Relaxed structures from a DFT study of interstitial H in amorphous In-Ga-Zn oxide (In:Ga:Zn = 5:1:3)

They can include metastable forms and reference structures, such as a clean host or a free molecule. Learned potentials proposed many of the starting structures, and made any amorphous part.

A periodic cell (Ga8HIn40O96Zn24, charge -1), relaxed in HSE06:
169
Lattice="12.9703 0 0 0 12.9703 0 0 0 12.9703" pbc="T T T"
Zn 12.892 6.365 0.003
Ga 4.733 8.329 0.044
In 3.732 5.051 0.108
O 7.718 0.929 0.227
O 3.388 2.906 0.259
O 10.857 3.458 0.273
O 3.382 9.508 0.319
O 12.706 12.291 0.502
In 6.263 2.849 0.748
O 5.519 11.985 0.731
In 9.226 2.207 0.844
Zn 0.871 0.758 0.88
O 5.762 4.922 0.873
O 9.17 11.205 0.898
O 0.898 7.782 1.014
H 7.931 8.255 1.287
O 10.551 8.182 1.408
O 0.815 2.63 1.521
In 7.235 6.426 1.543
In 7.44 12.224 1.46
In 11.018 12.131 1.604
O 5.45 7.748 1.678
Zn 12.156 3.668 1.823
O 9.223 5.557 1.849
O 12.304 5.622 1.774
In 12.557 9.287 1.883
O 10.423 1.038 2.003
O 2.518 0.423 2.143
O 3.143 5.032 2.192
Zn 2.902 9.395 2.2
In 9.101 9.513 2.223
O 5.126 1.897 2.271
In 2.923 2.74 2.308
O 7.825 2.954 2.306
In 4.424 12.558 2.34
O 1.256 10.361 2.406
In 1.201 6.388 2.653
In 10.704 6.759 2.907
O 7.33 10.48 2.915
O 11.002 10.54 2.938
Zn 5.774 9.251 3.13
In 4.641 6.203 3.199
O 2.827 7.643 3.186
O 4.245 10.552 3.229
O 7.854 0.206 3.27
In 1.382 12.095 3.384
O 11.107 3.376 3.497
In 9.018 4.256 3.537
O 6.781 5.819 3.535
O 12.497 7.811 3.487
O 12.466 12.861 3.545
Zn 11.209 1.468 3.763
In 6.707 1.854 3.797
O 9.225 8.181 3.801
O 0.881 4.852 4.041
O 5.156 0.005 4.236
O 2.841 2.745 4.376
O 5.252 7.922 4.531
Zn 12.036 4.631 4.699
O 10.203 5.673 4.663
In 7.828 11.725 4.685
O 8.277 3.015 4.971
In 11.561 11.656 5.025
Ga 2.291 4.383 5.108
O 3.764 5.541 5.11
O 2.545 12.338 5.069
Zn 6.904 6.989 5.151
In 3.153 7.857 5.227
Ga 12.756 8.425 5.22
O 0.17 10.223 5.205
In 4.58 11.185 5.338
In 3.83 1.222 5.431
Ga 9.498 8.922 5.42
O 9.65 10.796 5.496
O 10.817 0.768 5.556
O 5.743 2.274 5.631
O 1.128 7.335 5.74
O 6.542 10.47 5.656
O 11.083 8.228 6.087
O 3.156 9.816 6.095
Zn 9.325 1.925 6.297
Zn 6.974 3.796 6.255
O 8.139 0.071 6.356
O 8.068 8.145 6.365
O 12.138 5.19 6.533
O 6.562 5.633 6.649
In 1.555 11.23 6.56
In 10.482 6.356 6.822
O 1.823 4.42 6.913
O 12.692 12.122 6.934
O 5.004 12.576 6.957
O 2.885 1.273 7.197
O 3.38 7.244 7.221
Ga 7.081 9.569 7.189
In 6.523 1.006 7.252
Zn 11.827 1.001 7.304
In 4.544 5.601 7.268
Zn 9.273 11.902 7.416
O 7.817 2.609 7.574
In 1.353 6.441 7.679
O 10.613 2.716 7.764
Zn 2.625 2.973 7.991
O 4.498 3.721 8.012
In 12.411 3.794 8.002
O 9.206 5.402 8.069
In 3.403 9.144 8.133
O 5.557 9.424 8.097
O 8.53 10.303 8.127
O 0.378 2.007 8.161
O 1.233 8.538 8.272
O 2.687 11.322 8.375
O 10.604 12.751 8.502
In 7.359 6.156 8.638
In 3.873 0.152 8.661
Zn 12.221 11.57 8.717
O 10.983 7.561 8.911
In 9.023 3.394 9.11
O 12.79 5.49 9.13
O 5.381 6.691 9.091
O 5.81 1.131 9.245
O 2.456 5.653 9.431
In 9.626 9.061 9.367
O 7.807 7.944 9.626
O 11.522 10.091 9.738
O 3.021 1.818 9.831
In 5.334 3.181 9.793
O 7.179 4.335 9.796
In 12.905 8.521 9.817
Zn 5.645 8.624 9.849
Zn 11.023 6.012 10.015
In 0.796 1.398 10.143
O 0.577 12.218 10.09
Ga 10.312 0.489 10.198
O 8.802 1.515 10.202
O 3.697 9.222 10.164
Zn 4.005 6.271 10.371
In 2.467 10.928 10.473
O 10.202 4.388 10.619
Ga 1.109 5.327 10.627
O 11.731 1.487 10.66
O 0.468 3.52 10.876
O 4.002 12.252 10.992
In 7.117 0.751 11.102
O 4.8 4.632 11.214
O 0.562 7.095 11.184
O 1.014 9.791 11.286
O 7.199 11.689 11.254
Zn 11.555 3.198 11.414
O 10.426 12.128 11.434
O 9.327 9.155 11.547
Zn 7.68 8.096 11.618
In 12.389 11.296 11.649
Zn 6.714 4.894 11.704
In 3.637 1.267 11.811
O 5.594 2.016 11.783
O 5.987 9.069 11.847
Zn 5.451 11.095 11.913
Zn 8.907 11.085 11.89
O 10.958 6.633 12.034
O 1.604 1.148 12.099
O 3.735 7.001 12.209
O 7.816 6.367 12.4
Zn 1.944 8.349 12.365
O 1.615 5.141 12.518
O 8.031 3.6 12.605
Ga 10.665 8.381 12.565
Zn 1.379 3.193 12.656
In 9.566 5.102 12.666
O 11.824 9.737 12.887

A periodic cell (Ga8HIn40O96Zn24, charge -1), relaxed in r2SCAN:
169
Lattice="12.9703 0 0 0 12.9703 0 0 0 12.9703" pbc="T T T"
Ga 4.848 8.366 0.05
O 11.717 9.627 0.039
O 7.677 0.959 0.24
O 10.81 3.461 0.239
In 3.651 5.048 0.154
O 3.348 2.928 0.294
O 3.447 9.498 0.31
H 3.696 12.886 0.341
O 12.818 12.136 0.583
In 6.147 2.89 0.759
O 5.68 11.65 0.812
Zn 0.882 0.722 0.931
In 9.157 2.264 0.882
O 9.239 11.27 0.907
O 0.935 7.776 0.988
O 9.698 8.016 1.214
O 5.561 4.973 1.264
O 0.72 2.631 1.524
In 7.251 6.278 1.547
In 7.491 12.25 1.5
O 5.846 7.893 1.57
In 11.074 12.212 1.627
O 12.226 5.669 1.721
Zn 12.082 3.686 1.822
O 9.213 5.462 1.819
In 12.754 9.382 1.849
O 10.438 1.113 1.996
O 2.986 4.978 2.233
Zn 3.042 9.373 2.203
In 4.383 12.559 2.186
O 2.416 0.488 2.321
O 5.074 1.861 2.264
In 2.819 2.708 2.341
O 7.731 2.976 2.32
In 9.252 9.689 2.341
O 1.429 10.373 2.462
In 1.203 6.349 2.611
In 10.617 6.807 2.808
O 11.133 10.521 2.898
O 7.421 10.464 2.953
O 2.918 7.577 3.079
Zn 5.863 9.241 3.128
In 4.688 5.998 3.182
O 4.324 10.515 3.22
O 7.926 0.225 3.311
O 12.404 7.882 3.371
O 11.044 3.417 3.508
In 1.344 12.096 3.485
O 12.406 12.878 3.546
In 8.894 4.316 3.608
O 6.977 5.723 3.619
Zn 11.176 1.521 3.789
In 6.648 1.811 3.797
O 9.205 8.21 3.795
O 0.815 4.847 4.036
O 5.141 12.952 4.166
O 2.781 2.702 4.433
O 5.305 7.792 4.419
Zn 11.971 4.678 4.693
O 10.185 5.738 4.651
In 7.785 11.728 4.723
O 8.241 2.967 4.988
Ga 2.243 4.36 5.087
O 3.76 5.473 5.081
In 3.193 7.8 5.138
Ga 12.733 8.454 5.128
In 11.544 11.699 5.09
O 2.551 12.297 5.146
Zn 6.932 6.947 5.174
O 0.172 10.261 5.152
In 4.565 11.162 5.3
Ga 9.485 8.924 5.434
In 3.806 1.164 5.46
O 9.642 10.797 5.474
O 10.821 0.79 5.587
O 1.115 7.348 5.595
O 6.527 10.38 5.632
O 5.7 2.254 5.654
O 3.163 9.743 6.041
O 11.101 8.273 6.065
Zn 9.317 1.912 6.294
Zn 6.938 3.763 6.262
O 8.134 0.058 6.378
O 8.084 8.095 6.393
O 12.159 5.254 6.535
O 6.5 5.59 6.649
In 1.542 11.146 6.602
In 10.463 6.397 6.813
O 1.791 4.409 6.901
O 5.025 12.523 6.947
O 12.69 12.124 6.97
O 3.323 7.185 7.154
Ga 7.058 9.531 7.197
In 6.506 0.999 7.278
O 2.898 1.166 7.279
In 4.469 5.53 7.332
Zn 11.828 1.013 7.355
Zn 9.261 11.916 7.451
O 7.84 2.584 7.56
In 1.268 6.443 7.581
O 10.639 2.704 7.761
Zn 2.538 2.89 7.936
O 4.408 3.637 8.043
In 12.416 3.814 8.005
O 9.217 5.378 8.067
In 3.369 9.069 8.089
O 5.525 9.387 8.1
O 8.511 10.299 8.097
O 0.439 2.032 8.151
O 1.152 8.547 8.176
O 2.689 11.204 8.378
O 10.6 12.728 8.54
In 7.333 6.117 8.595
In 3.929 0.047 8.733
Zn 12.242 11.569 8.762
O 10.973 7.568 8.864
In 9.01 3.375 9.105
O 12.773 5.54 9.116
O 5.346 6.652 9.097
O 5.835 1.109 9.269
In 9.618 9.073 9.343
O 2.47 5.676 9.412
O 7.82 7.902 9.568
O 7.115 4.281 9.732
In 12.897 8.485 9.802
Zn 5.577 8.579 9.837
O 11.526 10.088 9.79
In 5.118 3.108 9.895
O 3.1 1.772 9.957
Zn 10.966 6.008 9.957
In 0.829 1.388 10.147
O 3.577 8.992 10.149
O 0.602 12.186 10.126
Ga 10.324 0.483 10.241
O 8.836 1.543 10.262
Zn 3.968 6.332 10.424
In 2.48 10.821 10.485
O 11.741 1.521 10.588
O 10.171 4.399 10.619
Ga 1.108 5.33 10.595
O 0.447 3.549 10.818
O 4.084 12.109 10.806
In 7.099 0.795 11.1
O 0.599 7.096 11.177
O 7.254 11.723 11.194
O 4.819 4.687 11.308
Zn 11.556 3.202 11.404
O 0.991 9.745 11.356
Zn 6.753 4.913 11.548
Zn 7.658 8.093 11.529
O 9.271 9.213 11.484
O 10.484 12.153 11.517
O 5.994 9.09 11.738
In 12.392 11.212 11.697
O 5.545 2.028 11.803
Zn 5.524 11.125 11.893
Zn 8.917 11.133 11.904
In 3.589 1.108 11.984
O 10.939 6.661 11.995
O 1.475 1.22 12.132
O 3.776 7.014 12.299
O 7.745 6.403 12.414
Zn 2.035 8.289 12.35
O 1.565 5.142 12.521
In 9.555 5.125 12.635
Ga 10.496 8.362 12.584
Zn 1.325 3.191 12.654
O 7.904 3.699 12.652
Zn 12.866 6.399 12.931

A periodic cell (Ga8HIn40O96Zn24, charge -1), relaxed in HSE06:
169
Lattice="12.9703 0 0 0 12.9703 0 0 0 12.9703" pbc="T T T"
Ga 4.848 8.352 0.047
O 11.748 9.616 0.034
In 3.666 5.049 0.147
O 7.689 0.959 0.244
O 10.789 3.454 0.246
O 3.353 2.937 0.302
O 3.45 9.474 0.331
H 3.712 12.907 0.325
O 12.796 12.17 0.557
In 6.161 2.878 0.758
O 5.682 11.677 0.829
Zn 0.901 0.731 0.901
In 9.159 2.255 0.893
O 9.23 11.267 0.91
O 0.932 7.777 0.998
O 5.567 4.941 1.228
O 9.744 8.031 1.225
O 0.73 2.642 1.515
In 7.222 6.243 1.541
In 7.497 12.253 1.502
O 5.833 7.87 1.57
In 11.075 12.195 1.614
O 12.231 5.673 1.731
Zn 12.083 3.691 1.81
O 9.193 5.476 1.826
In 12.745 9.366 1.867
O 10.397 1.066 2.009
O 3.011 5.008 2.228
Zn 3.023 9.394 2.219
In 4.389 12.585 2.187
O 2.42 0.493 2.304
O 5.094 1.863 2.258
In 2.816 2.724 2.33
O 7.745 2.968 2.326
In 9.258 9.685 2.341
O 1.4 10.388 2.472
In 1.21 6.355 2.609
In 10.615 6.808 2.806
O 11.135 10.513 2.866
O 7.44 10.454 2.959
O 2.886 7.596 3.11
Zn 5.854 9.249 3.118
In 4.677 6.021 3.197
O 4.324 10.534 3.221
O 7.86 0.208 3.327
O 12.404 7.874 3.387
O 11.045 3.392 3.489
In 1.348 12.119 3.469
In 8.913 4.302 3.594
O 6.92 5.724 3.602
O 12.405 12.854 3.563
Zn 11.165 1.496 3.783
In 6.642 1.824 3.796
O 9.227 8.212 3.789
O 0.83 4.863 4.029
O 5.074 0.008 4.17
O 2.791 2.725 4.412
O 5.281 7.804 4.42
O 10.182 5.722 4.621
Zn 11.978 4.657 4.663
In 7.812 11.713 4.73
O 8.248 2.978 4.983
Ga 2.245 4.375 5.09
O 3.758 5.484 5.089
In 11.557 11.697 5.114
O 2.516 12.308 5.145
Zn 6.906 6.947 5.166
In 3.177 7.811 5.153
Ga 12.722 8.427 5.15
O 0.141 10.231 5.195
In 4.555 11.188 5.295
In 3.791 1.186 5.448
Ga 9.487 8.91 5.431
O 9.66 10.783 5.454
O 10.821 0.783 5.592
O 5.707 2.249 5.648
O 1.111 7.342 5.641
O 6.514 10.421 5.638
O 3.165 9.759 6.04
O 11.081 8.225 6.072
Zn 9.315 1.911 6.3
Zn 6.949 3.759 6.267
O 8.128 0.04 6.391
O 8.056 8.118 6.359
O 12.118 5.185 6.51
In 1.534 11.146 6.588
O 6.506 5.591 6.652
In 10.468 6.352 6.801
O 1.786 4.416 6.899
O 12.69 12.114 6.979
O 5.017 12.53 6.954
O 3.346 7.202 7.159
Ga 7.056 9.543 7.183
In 6.5 0.994 7.266
O 2.926 1.206 7.269
In 4.493 5.555 7.322
Zn 11.823 1.007 7.363
Zn 9.243 11.915 7.487
O 7.839 2.57 7.562
In 1.31 6.444 7.615
O 10.637 2.701 7.784
Zn 2.561 2.918 7.952
In 12.42 3.801 7.992
O 9.195 5.369 8.031
O 4.415 3.685 8.062
In 3.381 9.092 8.08
O 5.535 9.389 8.095
O 8.528 10.271 8.092
O 0.432 2.028 8.173
O 1.177 8.531 8.204
O 2.671 11.225 8.361
In 7.338 6.113 8.6
O 10.599 12.729 8.551
In 3.922 0.065 8.723
Zn 12.238 11.572 8.776
O 10.98 7.554 8.878
In 9.009 3.374 9.1
O 12.782 5.519 9.09
O 5.36 6.656 9.1
O 5.838 1.119 9.258
In 9.627 9.046 9.342
O 2.46 5.677 9.42
O 7.841 7.88 9.573
O 7.127 4.283 9.731
In 12.904 8.489 9.799
Zn 5.57 8.588 9.835
O 11.533 10.069 9.781
O 3.105 1.777 9.947
In 5.14 3.106 9.884
Zn 11.002 6.007 9.985
O 3.587 9.036 10.127
O 0.594 12.191 10.139
Ga 10.329 0.482 10.249
In 0.817 1.393 10.158
O 8.838 1.539 10.261
Zn 3.982 6.295 10.414
In 2.474 10.835 10.458
O 11.741 1.513 10.615
O 10.157 4.407 10.617
Ga 1.1 5.331 10.597
O 0.429 3.562 10.839
O 4.067 12.118 10.795
In 7.108 0.802 11.102
O 0.561 7.085 11.166
O 7.25 11.742 11.211
O 4.825 4.666 11.298
O 1.006 9.749 11.338
Zn 11.532 3.205 11.398
Zn 7.662 8.084 11.528
O 9.282 9.201 11.482
O 10.489 12.129 11.495
Zn 6.759 4.896 11.556
O 5.996 9.084 11.744
In 12.399 11.201 11.698
O 5.559 2.027 11.798
Zn 5.519 11.137 11.902
Zn 8.918 11.124 11.901
In 3.601 1.123 11.97
O 10.929 6.65 12.018
O 1.499 1.237 12.114
O 3.788 7.006 12.282
O 7.744 6.396 12.425
Zn 2.034 8.302 12.361
O 1.588 5.156 12.511
Zn 1.341 3.206 12.648
In 9.546 5.122 12.645
Ga 10.51 8.364 12.585
O 7.91 3.693 12.666
Zn 12.871 6.4 12.938
